Relaxed point defects in Zn2SnGeP4 (I-4)

Each is one defect in a periodic cell, named by the atoms that it adds and removes. Nearby atoms may have rearranged, and its site needn't be the most stable one. Unless it was free, the lattice is the bulk crystal's, which may come from another functional.

One Ge vacancy (Ge5P24Sn6Zn12, charge -3, atomic moments summing to 0.6 μB), relaxed in r2SCAN:
47
Lattice="2.774 -8.3221 -5.5179 2.774 8.3221 -5.5179 8.3221 -2.774 5.5179" pbc="T T T"
Ge 8.299 0.016 -8.258
Zn 5.661 -2.831 -8.243
Zn 5.523 2.767 -8.234
P 7.133 -4.223 -7.015
P 4.1 -1.473 -7.002
P 9.62 -1.448 -6.969
P 6.999 1.43 -6.913
P 4.076 4.132 -6.911
Sn 5.592 -5.457 -5.564
Zn 2.787 -2.769 -5.52
Zn 8.243 -2.806 -5.55
Sn 11.067 0.001 -5.524
Sn 5.42 0.051 -5.469
Zn 2.836 2.671 -5.457
Zn 8.247 2.889 -5.446
P 6.949 -7.018 -4.093
P 9.677 -4.09 -4.122
P 6.942 -1.452 -4.105
P 12.519 -1.476 -4.086
P 9.639 1.475 -4.081
P 4.156 6.998 -4.101
P 4.091 -4.091 -4.049
P 4.227 1.546 -3.972
P 6.865 4.007 -3.954
Zn 2.809 0.067 -2.88
Zn 8.324 -5.553 -2.803
Ge 11.087 -2.809 -2.771
Ge 5.532 -2.745 -2.755
Zn 8.238 0.033 -2.739
Ge 11.094 2.757 -2.745
P 6.851 -4.218 -1.465
P 4.228 -1.297 -1.467
P 9.789 -1.335 -1.469
P 6.771 1.403 -1.481
P 9.793 -6.895 -1.447
P 1.325 1.347 -1.438
P 9.786 4.195 -1.433
Sn 2.91 -2.824 0.045
Sn 8.311 -2.765 -0.023
Zn 0.025 -0.014 -0.007
Zn 5.597 0.03 -0.022
Sn 8.295 2.683 -0.043
P 9.732 -4.241 1.431
P 9.809 1.306 1.441
P 6.908 -1.305 1.459
Zn 5.512 -2.836 2.658
Ge 8.365 0.009 2.748

One Ge vacancy (Ge5P24Sn6Zn12, charge -1, atomic moments summing to 0.5 μB), loosely relaxed in r2SCAN:
47
Lattice="2.774 -8.3221 -5.5179 2.774 8.3221 -5.5179 8.3221 -2.774 5.5179" pbc="T T T"
Zn 5.641 -2.72 -8.355
P 7.047 -4.235 -7.031
P 4.128 -1.384 -6.989
P 9.621 -1.43 -7.031
P 6.98 1.494 -7.014
P 4.237 4.287 -6.831
Zn 8.329 -2.795 -5.602
Sn 5.525 -5.546 -5.521
Zn 2.803 -2.732 -5.548
Sn 5.555 0.084 -5.503
Zn 2.9 2.866 -5.532
Sn 6.182 5.245 -5.163
P 7.013 -1.449 -4.155
P 4.295 6.907 -4.213
P 6.967 -7.002 -4.085
P 9.678 -4.052 -4.118
P 4.13 -4.035 -4.091
P 12.565 -1.446 -4.123
P 9.641 1.53 -4.102
P 4.135 1.508 -3.957
Ge 5.507 -8.328 -2.807
Zn 8.34 -5.531 -2.814
Zn 2.701 -5.438 -2.755
Ge 5.549 -2.679 -2.79
Ge 11.121 -2.727 -2.795
Zn 8.297 0.048 -2.796
P 5.558 2.795 -2.783
Zn 2.77 -0.024 -2.715
P 9.711 4.281 -1.574
P 9.79 -6.855 -1.456
P 6.92 -4.101 -1.512
P 9.854 -1.265 -1.454
P 1.282 1.363 -1.461
P 6.75 1.39 -1.494
P 4.232 -1.365 -1.418
Zn 5.716 -5.592 -0.224
Sn 8.311 2.818 -0.09
Sn 8.296 -8.311 -0.035
Sn 8.381 -2.705 -0.013
Zn 5.515 0.026 -0.049
Zn 11.112 5.478 -0.047
P 9.77 -4.213 1.418
P 6.941 -1.21 1.378
P 9.774 1.376 1.384
Zn 5.505 -2.661 2.572
Ge 8.354 0.071 2.728
Ge 8.367 -5.535 2.802

One Ge vacancy (Ge5P24Sn6Zn12, charge +1, atomic moments summing to 0.6 μB), loosely relaxed in r2SCAN:
47
Lattice="2.774 -8.3221 -5.5179 2.774 8.3221 -5.5179 8.3221 -2.774 5.5179" pbc="T T T"
Zn 5.597 -2.733 -8.331
P 7.061 -4.211 -7.052
P 4.117 -1.389 -6.983
P 9.612 -1.407 -6.992
P 7.004 1.469 -6.997
P 4.132 4.158 -6.938
Zn 8.327 -2.811 -5.587
Zn 2.806 -2.737 -5.557
Sn 5.534 -5.54 -5.543
Sn 5.555 0.058 -5.506
Zn 2.825 2.821 -5.508
Sn 5.785 5.38 -5.403
P 7.012 -1.458 -4.15
P 4.203 6.977 -4.155
P 6.979 -6.984 -4.102
P 4.13 -4.042 -4.115
P 9.676 -4.048 -4.107
P 12.556 -1.451 -4.109
P 9.657 1.52 -4.058
P 4.161 1.524 -3.97
Ge 5.538 -8.303 -2.816
Zn 2.762 -5.487 -2.792
Zn 8.334 -5.518 -2.807
Ge 5.554 -2.711 -2.814
Ge 11.115 -2.734 -2.782
Zn 8.288 0.03 -2.783
P 5.551 2.81 -2.798
Zn 2.746 0.006 -2.733
P 9.785 -6.841 -1.459
P 6.905 -4.11 -1.5
P 4.24 -1.347 -1.468
P 9.829 -1.28 -1.452
P 1.281 1.369 -1.468
P 6.749 1.405 -1.52
P 9.794 4.212 -1.476
Zn 5.797 -5.673 -0.247
Zn 5.487 0.038 -0.065
Sn 8.282 2.799 -0.055
Sn 8.327 -8.294 -0.011
Sn 8.374 -2.725 -0.023
Zn 0.023 -0.01 -0.016
P 6.935 -1.201 1.345
P 9.782 -4.215 1.407
P 9.755 1.363 1.398
Ge 8.339 0.075 2.738
Ge 8.377 -5.51 2.755
Zn 5.804 -2.475 2.916

One Sn vacancy (Ge6P24Sn5Zn12, charge -4), loosely relaxed in r2SCAN:
47
Lattice="2.774 -8.3221 -5.5179 2.774 8.3221 -5.5179 8.3221 -2.774 5.5179" pbc="T T T"
Ge 8.27 0.105 -8.202
Zn 5.66 2.678 -8.173
Zn 5.449 -2.65 -8.146
P 7.016 -4.07 -6.951
P 9.619 -1.418 -6.965
P 4.087 4.102 -6.95
P 4.227 -1.188 -6.756
P 6.861 1.194 -6.776
Zn 2.897 -2.71 -5.586
Zn 8.215 2.676 -5.583
Zn 2.798 -8.308 -5.495
Sn 5.562 -5.517 -5.523
Sn 11.1 -0.015 -5.506
Zn 8.234 -2.668 -5.429
Zn 2.825 2.7 -5.443
P 6.74 -1.326 -4.252
P 4.325 1.334 -4.293
P 6.994 -7.023 -4.106
P 9.643 -4.05 -4.094
P 9.648 1.452 -4.079
P 6.962 4.065 -4.077
P 4.137 7.024 -4.05
P 4.118 -4.102 -4.047
P 12.525 -1.472 -4.047
Zn 8.218 -0.117 -2.868
Zn 2.893 0.086 -2.894
Zn 8.322 -5.545 -2.772
Ge 5.654 -2.744 -2.834
Ge 5.409 2.74 -2.845
Zn 8.3 5.541 -2.759
Ge 11.147 -2.863 -2.674
P 4.26 -1.367 -1.479
P 9.777 -1.332 -1.468
P 1.34 1.334 -1.472
P 6.831 1.361 -1.502
P 9.815 -6.889 -1.43
P 6.83 -4.255 -1.416
P 9.799 4.198 -1.428
Sn 2.782 -2.756 -0.001
Sn 8.339 -2.801 -0.034
Zn 5.554 0.001 -0.046
Sn 8.27 2.769 -0.007
P 9.774 -4.25 1.428
P 6.9 -1.318 1.422
P 9.763 1.344 1.444
Ge 8.338 0.008 2.748
Ge 8.336 -5.565 2.753

One Sn vacancy (Ge6P24Sn5Zn12, charge -2, atomic moments summing to 1.1 μB), loosely relaxed in r2SCAN:
47
Lattice="2.774 -8.3221 -5.5179 2.774 8.3221 -5.5179 8.3221 -2.774 5.5179" pbc="T T T"
Ge 8.266 0.032 -8.264
Zn 5.562 2.718 -8.263
Zn 5.488 -2.704 -8.212
P 7.009 -4.088 -6.955
P 9.622 -1.403 -6.968
P 4.069 4.097 -6.96
P 4.266 -1.198 -6.869
P 6.86 1.273 -6.907
Zn 2.912 -2.667 -5.572
Sn 5.55 -5.518 -5.516
Zn 8.255 -2.678 -5.486
Zn 2.835 2.68 -5.483
Zn 8.209 2.669 -5.535
Sn 5.552 5.534 -5.524
P 4.28 1.336 -4.176
P 6.97 -7.016 -4.084
P 4.111 -4.081 -4.06
P 9.635 -4.046 -4.087
P 12.513 -1.474 -4.108
P 6.84 -1.36 -4.13
P 9.651 1.447 -4.074
P 6.965 4.062 -4.064
P 4.117 6.994 -4.091
Zn 8.316 -5.54 -2.769
Ge 5.596 -2.751 -2.786
Zn 8.262 -0.06 -2.786
Zn 2.852 0.048 -2.82
Ge 5.473 2.74 -2.789
Zn 8.303 5.547 -2.759
Ge 11.14 -2.822 -2.728
P 1.332 1.346 -1.46
P 9.84 -6.848 -1.447
P 6.81 -4.264 -1.42
P 4.246 -1.36 -1.44
P 9.781 -1.366 -1.444
P 6.846 1.359 -1.441
P 9.793 4.203 -1.442
Sn 8.338 -8.296 -0.015
Sn 8.315 -2.811 -0.007
Zn 0.024 0.002 -0.008
Zn 5.551 -0.004 -0.009
Sn 8.304 2.78 0.006
P 9.772 -4.248 1.437
P 6.898 -1.313 1.438
P 9.787 1.311 1.437
Ge 8.324 -5.558 2.746
Ge 8.343 0.009 2.75

One Sn vacancy (Ge6P24Sn5Zn12), loosely relaxed in r2SCAN:
47
Lattice="2.774 -8.3221 -5.5179 2.774 8.3221 -5.5179 8.3221 -2.774 5.5179" pbc="T T T"
Zn 5.712 -3.045 -8.536
Ge 8.213 -0.03 -8.204
Zn 5.482 2.664 -8.235
P 7.013 -4.176 -6.985
P 9.61 -1.436 -6.984
P 4.039 4.112 -6.986
P 6.842 1.291 -6.746
Sn 5.512 -5.587 -5.551
Zn 8.253 -2.714 -5.554
Zn 8.271 2.771 -5.553
P 5.503 -0.05 -5.497
Sn 11.086 -0.033 -5.505
P 4.284 1.348 -4.265
P 6.879 -1.294 -4.203
P 9.581 -4.038 -4.133
P 12.474 -1.526 -4.071
P 9.644 1.487 -4.117
P 6.968 4.105 -4.106
P 4.056 7.014 -4.098
P 6.873 -7.047 -4.044
P 4.112 -4.15 -4.048
Zn 2.816 0.005 -2.881
Zn 8.27 -5.52 -2.846
Ge 5.518 -2.702 -2.829
Zn 8.323 -0.009 -2.793
Ge 5.576 2.724 -2.823
Ge 11.058 2.783 -2.777
Ge 11.227 -3.074 -2.645
P 9.796 -1.429 -1.56
P 9.75 -6.895 -1.514
P 6.787 -4.187 -1.516
P 4.202 -1.32 -1.471
P 1.317 1.309 -1.522
P 6.832 1.304 -1.457
P 9.757 4.206 -1.455
Sn 8.288 -2.754 -0.089
Zn 11.073 -0.114 -0.095
Zn 11.058 -11.061 -0.032
Sn 2.741 -2.773 -0.039
Zn 5.488 0.006 0.012
Sn 8.233 2.804 -0.023
Zn 10.874 -5.819 0.182
P 9.71 -4.22 1.391
P 6.865 -1.315 1.401
P 9.698 1.249 1.35
Zn 5.536 -2.765 2.731
Ge 8.302 -0.025 2.726

One Sn vacancy (Ge6P24Sn5Zn12, charge -3, atomic moments summing to 0.6 μB), relaxed in r2SCAN:
47
Lattice="2.774 -8.3221 -5.5179 2.774 8.3221 -5.5179 8.3221 -2.774 5.5179" pbc="T T T"
Zn 5.56 0.01 -11.001
Zn 5.44 -2.653 -8.187
Zn 5.665 2.671 -8.199
P 6.992 -4.073 -6.986
P 9.613 -1.418 -6.988
P 4.101 4.087 -6.961
P 4.199 -1.217 -6.801
P 6.886 1.214 -6.802
Zn 2.873 -2.704 -5.604
Zn 8.223 2.685 -5.603
Sn 5.561 -5.514 -5.526
Zn 8.22 -2.664 -5.511
Sn 11.097 -0.018 -5.522
Zn 2.847 2.682 -5.478
Sn 5.54 5.552 -5.501
P 6.821 -1.326 -4.153
P 4.287 1.307 -4.195
P 7.001 -7.019 -4.12
P 4.106 -4.081 -4.067
P 9.61 -4.031 -4.115
P 9.659 1.464 -4.088
P 6.964 4.047 -4.076
P 12.511 -1.473 -4.049
P 4.137 7.034 -4.046
Zn 8.318 -5.541 -2.789
Ge 5.605 -2.743 -2.805
Zn 8.268 -0.051 -2.812
Zn 2.854 0.056 -2.818
Ge 5.45 2.731 -2.807
Zn 8.304 5.53 -2.77
Ge 5.505 -8.205 -2.702
Ge 11.136 -2.872 -2.699
P 9.804 -1.343 -1.467
P 6.852 1.365 -1.471
P 9.802 -6.881 -1.442
P 6.837 -4.239 -1.432
P 4.248 -1.365 -1.448
P 1.315 1.34 -1.448
P 9.8 4.201 -1.432
Sn 8.344 -2.795 -0.035
Zn 5.563 -0.002 -0.034
Sn 8.289 2.782 0.007
P 9.775 -4.249 1.436
P 6.904 -1.323 1.423
P 9.777 1.314 1.433
Ge 8.339 -5.566 2.756
Ge 8.332 0.008 2.75

One Sn vacancy (Ge6P24Sn5Zn12, charge -1, atomic moments summing to 0.5 μB), loosely relaxed in r2SCAN:
47
Lattice="2.774 -8.3221 -5.5179 2.774 8.3221 -5.5179 8.3221 -2.774 5.5179" pbc="T T T"
Zn 5.701 -3.047 -8.531
Zn 5.486 2.684 -8.253
Ge 8.204 -0.031 -8.19
P 7.003 -4.182 -6.978
P 9.592 -1.434 -6.961
P 4.048 4.12 -6.999
P 6.848 1.317 -6.758
Sn 5.506 5.547 -5.552
Sn 5.485 -5.593 -5.545
Zn 8.225 -2.7 -5.529
Zn 13.789 -2.735 -5.532
P 5.49 -0.046 -5.515
Sn 11.108 -0.016 -5.497
Zn 8.276 2.757 -5.532
P 4.271 1.352 -4.273
P 6.842 -1.278 -4.195
P 4.064 -4.134 -4.086
P 9.545 -4.028 -4.09
P 9.657 1.488 -4.108
P 6.966 4.106 -4.097
P 4.042 7.019 -4.094
P 6.86 -7.059 -4.046
P 12.456 -1.526 -4.035
Zn 2.816 0.004 -2.892
Zn 8.26 -5.548 -2.829
Ge 5.506 -2.738 -2.838
Zn 8.323 -0.007 -2.8
Ge 5.567 2.723 -2.825
Zn 8.287 5.558 -2.754
Ge 11.222 -3.112 -2.59
P 9.792 -1.432 -1.557
P 9.763 -6.889 -1.51
P 6.783 -4.211 -1.499
P 4.194 -1.333 -1.476
P 1.294 1.296 -1.524
P 6.828 1.307 -1.452
P 9.718 4.205 -1.429
Sn 8.295 -2.767 -0.085
Zn 11.072 -0.093 -0.114
Zn 11.003 -5.665 0.026
Zn 5.478 -0.006 0.004
Sn 8.198 2.825 0.002
P 9.763 -4.227 1.342
P 9.687 1.253 1.346
P 6.85 -1.333 1.402
Ge 8.303 -5.501 2.728
Ge 8.285 -0.027 2.721

One interstitial Ge atom (Ge7P24Sn6Zn12, charge +2), loosely relaxed in r2SCAN:
49
Lattice="2.774 -8.3221 -5.5179 2.774 8.3221 -5.5179 8.3221 -2.774 5.5179" pbc="T T T"
Zn 5.529 -2.767 -8.25
Ge 8.156 0.128 -8.164
P 4.073 -1.421 -6.952
P 4.023 4.052 -6.999
P 7.02 -4.099 -6.95
P 9.584 -1.355 -6.943
P 6.907 1.54 -6.87
Sn 5.428 5.525 -5.592
Zn 2.793 -8.267 -5.474
Sn 5.546 -5.53 -5.534
Zn 2.803 -2.764 -5.503
Zn 8.327 -2.796 -5.508
Sn 5.502 0.005 -5.481
P 4.129 -4.08 -4.071
P 9.672 -4.063 -4.068
P 12.514 -1.457 -4.082
P 7.001 -1.449 -4.102
P 4.095 1.485 -4.052
P 9.648 1.481 -4.102
P 6.938 4.099 -4.096
P 6.965 -6.997 -4.03
P 4.072 7.044 -4.043
Zn 2.748 -5.526 -2.793
Ge 5.581 -2.768 -2.788
Zn 2.757 0.024 -2.76
Zn 8.363 -0.018 -2.795
Ge 11.102 2.741 -2.782
Ge 5.522 2.802 -2.758
Zn 8.363 -5.533 -2.741
Ge 11.102 -2.758 -2.745
Zn 8.452 5.28 -2.621
P 6.847 -4.22 -1.462
P 4.257 -1.339 -1.462
P 6.97 1.442 -1.531
P 9.809 -6.863 -1.419
P 9.789 -1.333 -1.434
P 1.309 1.336 -1.419
P 9.91 4.126 -1.332
Zn 5.714 0.13 -0.208
Sn 8.344 -8.282 0.011
Zn 5.557 -5.507 0.015
Sn 8.358 -2.838 -0.048
Zn 11.07 -0.018 0.027
Sn 8.346 2.777 0.07
P 9.77 -4.253 1.453
Ge 4.489 -1.302 1.485
P 6.976 -1.328 1.457
P 9.762 1.29 1.47
Ge 8.349 0.035 2.827

One interstitial Ge atom (Ge7P24Sn6Zn12), loosely relaxed in r2SCAN:
49
Lattice="2.774 -8.3221 -5.5179 2.774 8.3221 -5.5179 8.3221 -2.774 5.5179" pbc="T T T"
Zn 5.497 -2.754 -8.267
Ge 8.263 0.023 -8.258
Zn 5.425 2.769 -8.215
P 6.931 -4.08 -6.966
P 4.064 -1.485 -6.92
P 9.546 -1.395 -6.903
P 6.927 1.438 -6.933
P 3.983 4.142 -6.923
Zn 8.1 2.928 -5.577
Sn 5.51 -5.537 -5.503
Zn 8.273 -2.811 -5.534
Sn 5.418 0.058 -5.498
Sn 5.431 5.627 -5.517
Zn 13.786 -2.655 -5.446
Sn 10.977 0.054 -5.434
P 6.723 -1.636 -4.194
P 9.68 1.883 -4.16
P 6.956 -7.047 -4.101
P 3.991 -4.165 -4.054
P 3.983 1.586 -4.145
P 6.872 4.212 -4.067
P 4.019 7.08 -4.052
P 9.547 -4.025 -3.972
P 12.379 -1.442 -3.98
Zn 2.758 0.127 -2.753
Ge 5.415 2.878 -2.841
Zn 8.228 -5.562 -2.745
Ge 11.045 -2.867 -2.667
Ge 5.369 -2.826 -2.746
Zn 8.198 -0.856 -2.729
Zn 8.264 5.586 -2.683
P 8.909 1.209 -2.3
P 6.743 -4.204 -1.452
Ge 6.724 1.433 -1.484
P 9.695 -6.876 -1.397
P 4.149 -1.315 -1.449
P 1.245 1.381 -1.41
P 9.747 4.31 -1.346
P 9.779 -1.604 -1.248
Zn 11.05 -5.571 0.026
Zn 5.55 -0.117 0.006
Zn 10.88 0.096 -0.041
Sn 8.224 -2.912 0.133
Sn 8.201 2.887 0.07
P 9.832 -4.193 1.505
P 6.854 -1.33 1.504
P 9.647 1.38 1.481
Ge 8.377 -5.362 2.846
Ge 8.262 0.043 2.8

One interstitial Ge atom (Ge7P24Sn6Zn12, charge +1, atomic moments summing to 0.5 μB), loosely relaxed in r2SCAN:
49
Lattice="2.774 -8.3221 -5.5179 2.774 8.3221 -5.5179 8.3221 -2.774 5.5179" pbc="T T T"
Zn 5.531 -2.769 -8.261
Ge 8.145 0.142 -8.174
P 7.013 -4.126 -6.976
P 4.07 -1.426 -6.961
P 9.572 -1.368 -6.917
P 6.895 1.548 -6.87
P 4.088 4.133 -6.93
Zn 2.781 -8.252 -5.469
Sn 5.549 -5.539 -5.51
Zn 2.783 -2.761 -5.522
Zn 8.294 -2.813 -5.521
Sn 5.494 0.003 -5.489
P 7.025 -7.036 -4.063
P 4.093 -4.071 -4.094
P 9.665 -4.074 -4.087
P 6.981 -1.464 -4.108
P 12.517 -1.437 -4.064
P 4.058 1.457 -4.067
P 9.675 1.48 -4.095
P 6.935 4.043 -4.07
P 4.05 7.067 -4.028
Zn 2.729 -5.485 -2.763
Zn 8.349 -5.54 -2.754
Ge 5.544 -2.777 -2.801
Ge 11.099 -2.769 -2.763
Zn 2.73 0.009 -2.765
Zn 8.38 -0.04 -2.826
Ge 11.124 2.745 -2.756
Ge 5.505 2.753 -2.779
Zn 8.347 5.207 -2.561
P 6.991 1.422 -1.562
P 6.831 -4.224 -1.474
P 4.255 -1.327 -1.507
P 9.795 -1.349 -1.45
P 9.804 -6.866 -1.435
P 1.305 1.339 -1.421
P 9.904 4.136 -1.326
Zn 5.671 0.135 -0.285
Sn 8.346 -8.288 0.005
Zn 5.558 -5.521 0.022
Sn 8.342 -2.838 -0.044
Sn 2.769 -2.702 0.035
Zn 11.092 -0.005 -0.014
Sn 8.347 2.758 0.06
P 9.762 -4.26 1.437
P 6.98 -1.297 1.453
P 9.779 1.28 1.457
Ge 4.655 -1.175 1.645
Ge 8.359 0.035 2.814

One interstitial P atom (Ge6P25Sn6Zn12, charge -3), loosely relaxed in r2SCAN:
49
Lattice="2.774 -8.3221 -5.5179 2.774 8.3221 -5.5179 8.3221 -2.774 5.5179" pbc="T T T"
Zn 5.53 -2.769 -8.152
Zn 5.498 2.848 -8.207
Ge 8.161 -0.012 -8.132
P 7.011 -4.153 -6.938
P 4.042 -1.416 -6.935
P 9.593 -1.426 -6.903
P 4.083 4.256 -6.932
P 6.922 1.472 -6.847
Zn 8.473 -2.974 -5.489
Sn 5.479 -0.02 -5.46
Sn 11.084 0.014 -5.482
Sn 5.592 -5.548 -5.4
Zn 2.821 -2.769 -5.448
Zn 13.775 -2.822 -5.369
P 7.079 -1.543 -4.253
P 3.832 1.491 -4.326
P 9.851 -4.231 -4.129
P 9.685 1.563 -4.11
P 6.848 4.144 -4.122
P 4.17 -4.009 -3.962
P 12.477 -1.432 -3.978
P 4.066 6.971 -3.99
P 6.866 -7.023 -3.804
Ge 5.234 2.828 -3.078
Zn 8.336 0.037 -2.919
Ge 5.651 -2.594 -2.75
Zn 8.382 -5.427 -2.708
Ge 10.996 -2.819 -2.734
Zn 2.742 0.138 -2.707
Zn 8.228 5.405 -2.626
P 6.266 0.995 -2.175
P 4.753 -0.662 -1.634
P 9.703 -1.284 -1.528
P 9.816 -6.886 -1.359
P 6.843 -4.104 -1.382
P 9.735 4.139 -1.313
P 1.285 1.303 -1.242
Sn 8.806 1.871 -0.535
P 6.395 2.019 -0.286
Zn 11 0.097 -0.183
Sn 2.914 -2.479 -0.136
Zn 5.497 -5.457 0.032
Sn 8.363 -2.7 0.039
Zn 5.59 -0.037 0.529
P 9.816 -4.177 1.474
P 6.954 -1.447 1.683
P 9.863 1.211 1.653
Ge 8.332 -5.432 2.774
Ge 8.392 -0.021 2.908

One interstitial P atom (Ge6P25Sn6Zn12, charge -1), loosely relaxed in r2SCAN:
49
Lattice="2.774 -8.3221 -5.5179 2.774 8.3221 -5.5179 8.3221 -2.774 5.5179" pbc="T T T"
Zn 5.433 -2.587 -8.291
Ge 8.328 -0.002 -8.248
P 6.839 -3.856 -7.019
P 7.004 1.426 -6.963
P 4.085 4.127 -6.995
P 9.62 -1.452 -6.935
P 4.037 -1.384 -6.917
Sn 5.682 -5.556 -5.574
Zn 8.362 -2.874 -5.537
Zn 2.809 -2.821 -5.492
Sn 5.55 0.02 -5.509
P 6.984 -1.53 -4.161
P 4.044 1.494 -4.175
P 9.69 1.491 -4.165
P 6.953 4.132 -4.164
P 7.017 -7.081 -4.059
P 9.737 -4.152 -4.106
P 4.17 -4.135 -4.094
P 12.524 -1.484 -4.079
P 4.122 7.045 -4.098
Zn 8.444 -0.127 -3.009
Ge 5.269 3.055 -2.951
Zn 2.779 -5.555 -2.789
Zn 8.362 -5.57 -2.776
Ge 5.569 -2.785 -2.784
Ge 11.085 -2.798 -2.75
Zn 2.79 0.041 -2.779
Zn 8.275 5.457 -2.68
P 6.886 -4.205 -1.466
P 9.79 -1.356 -1.504
P 4.293 -1.299 -1.491
P 9.843 -6.913 -1.448
P 1.348 1.324 -1.403
P 9.775 4.131 -1.422
P 7.415 0.693 -1.151
P 5.879 2.234 -1.005
Zn 5.539 -5.522 -0.051
Sn 2.777 -2.703 -0.074
Zn 11.053 0.024 -0.069
Sn 8.36 -8.336 -0.035
Sn 8.344 -2.766 -0.004
Sn 8.429 2.606 0.027
Zn 11.08 5.543 -0.018
Zn 5.613 -0.223 0.132
P 9.789 -4.249 1.423
P 6.945 -1.453 1.612
P 9.883 1.282 1.554
Ge 8.331 -5.542 2.726
Ge 8.399 -0.025 2.793

One interstitial P atom (Ge6P25Sn6Zn12, charge +1), loosely relaxed in r2SCAN:
49
Lattice="2.774 -8.3221 -5.5179 2.774 8.3221 -5.5179 8.3221 -2.774 5.5179" pbc="T T T"
Zn 5.567 -2.891 -8.218
Ge 8.134 -0.176 -8.249
P 9.624 -1.481 -6.961
P 4.204 -1.386 -6.963
P 7.007 1.41 -6.961
P 4.127 4.117 -7.011
P 7.057 -4.169 -6.87
Sn 5.459 -5.574 -5.556
Zn 2.895 -2.662 -5.515
Sn 5.621 0.002 -5.455
Zn 2.89 2.771 -5.527
Zn 2.785 8.278 -5.531
Zn 8.374 -2.84 -5.43
Zn 8.244 2.74 -5.445
P 6.653 -7.249 -4.151
P 12.62 -1.364 -4.185
P 4.137 -4.035 -4.086
P 10.027 -3.997 -4.098
P 4.162 1.455 -4.06
P 9.696 1.483 -4.108
P 6.945 4.079 -4.058
P 3.991 6.872 -4.089
P 7.044 -1.492 -4.036
P 9.445 -5.967 -3.338
Zn 2.831 -5.517 -2.787
Zn 2.815 -0.013 -2.785
Zn 8.382 0.002 -2.769
Zn 7.325 -5.619 -2.719
Ge 5.49 -2.674 -2.745
Ge 11.304 -2.637 -2.722
Ge 5.568 2.76 -2.723
P 9.876 4.218 -1.551
P 10.099 -6.894 -1.494
P 1.335 1.243 -1.473
P 4.226 -1.27 -1.411
P 9.876 -1.306 -1.449
P 6.911 1.338 -1.442
P 6.642 -4.056 -1.298
Sn 8.319 -8.25 -0.099
Sn 8.522 2.725 -0.101
Sn 2.773 -2.773 -0.017
Sn 8.381 -2.746 -0.041
Zn 5.589 0.061 0.036
P 9.802 -4.223 1.376
P 6.908 -1.313 1.408
P 9.856 1.242 1.427
Ge 8.396 -5.541 2.691
Zn 5.56 -2.784 2.717
Ge 8.45 -0.125 2.689

One interstitial P atom (Ge6P25Sn6Zn12, charge -2, atomic moments summing to 0.4 μB), loosely relaxed in r2SCAN:
49
Lattice="2.774 -8.3221 -5.5179 2.774 8.3221 -5.5179 8.3221 -2.774 5.5179" pbc="T T T"
Zn 5.51 -0.018 -10.915
Zn 5.517 2.851 -8.203
Zn 5.555 -2.753 -8.126
Ge 8.145 -0.011 -8.146
P 7.032 -4.185 -6.984
P 9.625 -1.424 -6.962
P 4.062 -1.392 -6.902
P 6.906 1.449 -6.855
P 4.077 4.234 -6.914
Zn 8.519 -3.003 -5.638
Sn 11.091 0.003 -5.511
Zn 8.249 2.829 -5.495
Sn 5.612 -5.539 -5.405
Zn 2.823 -2.767 -5.442
Sn 5.488 -0.001 -5.368
P 7.129 -1.669 -4.353
P 3.752 1.525 -4.338
P 6.828 4.124 -4.16
P 9.671 1.524 -4.122
P 4.179 -4.018 -3.968
P 12.505 -1.417 -4.008
P 4.066 6.962 -4.011
P 6.876 -7.077 -3.86
P 9.724 -4.043 -3.946
Zn 8.371 -0.141 -3.082
Ge 5.253 2.768 -3.111
Ge 5.719 -2.634 -2.792
Zn 8.319 -5.535 -2.678
Zn 2.766 0.107 -2.72
Ge 11.084 2.801 -2.727
Zn 8.199 5.368 -2.677
Ge 11.072 -2.692 -2.638
P 6.432 0.926 -2.28
P 4.852 -0.663 -1.736
P 9.637 -1.249 -1.488
P 9.831 -6.885 -1.383
P 6.841 -4.155 -1.382
P 9.756 4.165 -1.35
P 1.327 1.32 -1.277
P 6.41 1.849 -0.357
Sn 2.924 -2.456 -0.167
Zn 10.922 0.16 -0.194
Sn 8.347 -2.751 0.051
Sn 8.521 2.783 0.332
Zn 5.545 -0.171 0.476
P 9.786 -4.221 1.502
P 9.882 1.217 1.618
P 6.948 -1.494 1.679
Ge 8.371 -0.05 2.887

One interstitial P atom (Ge6P25Sn6Zn12, atomic moments summing to 0.5 μB), loosely relaxed in r2SCAN:
49
Lattice="2.774 -8.3221 -5.5179 2.774 8.3221 -5.5179 8.3221 -2.774 5.5179" pbc="T T T"
Zn 5.466 -2.594 -8.277
P 6.852 -3.893 -7.003
P 9.622 -1.436 -6.96
P 7.011 1.428 -6.976
P 4.086 4.12 -6.995
P 4.037 -1.391 -6.937
Zn 8.37 -2.844 -5.552
Sn 5.596 -5.52 -5.539
Zn 2.8 -2.807 -5.508
Sn 5.56 0.005 -5.53
P 6.991 -1.519 -4.151
P 4.027 1.449 -4.188
P 9.685 1.488 -4.155
P 7.004 -7.047 -4.087
P 9.724 -4.152 -4.117
P 4.141 -4.099 -4.073
P 12.529 -1.479 -4.092
P 6.944 4.112 -4.142
P 4.118 7.039 -4.112
Zn 8.441 -0.112 -2.987
Ge 5.23 3.025 -2.99
Ge 5.545 -8.323 -2.763
Zn 2.774 -5.559 -2.786
Zn 8.354 -5.57 -2.778
Ge 5.577 -2.779 -2.776
Ge 11.096 -2.795 -2.774
Zn 2.777 0.012 -2.773
Zn 8.274 5.459 -2.682
P 9.833 -6.907 -1.454
P 6.873 -4.219 -1.462
P 9.785 -1.378 -1.514
P 4.295 -1.306 -1.479
P 1.345 1.324 -1.409
P 9.794 4.139 -1.424
P 7.444 0.794 -1.119
P 5.906 2.238 -1.008
Sn 2.778 -2.722 -0.066
Zn 11.062 -0.01 -0.098
Sn 8.35 -8.331 -0.036
Zn 5.53 -5.535 -0.039
Sn 8.345 -2.791 -0.012
Sn 8.541 2.66 0.144
Zn 5.592 -0.203 0.15
P 9.783 -4.259 1.423
P 6.943 -1.449 1.576
P 9.931 1.233 1.578
Ge 8.333 -5.554 2.727
Ge 8.381 -0.032 2.795
Zn 8.315 -2.772 5.493
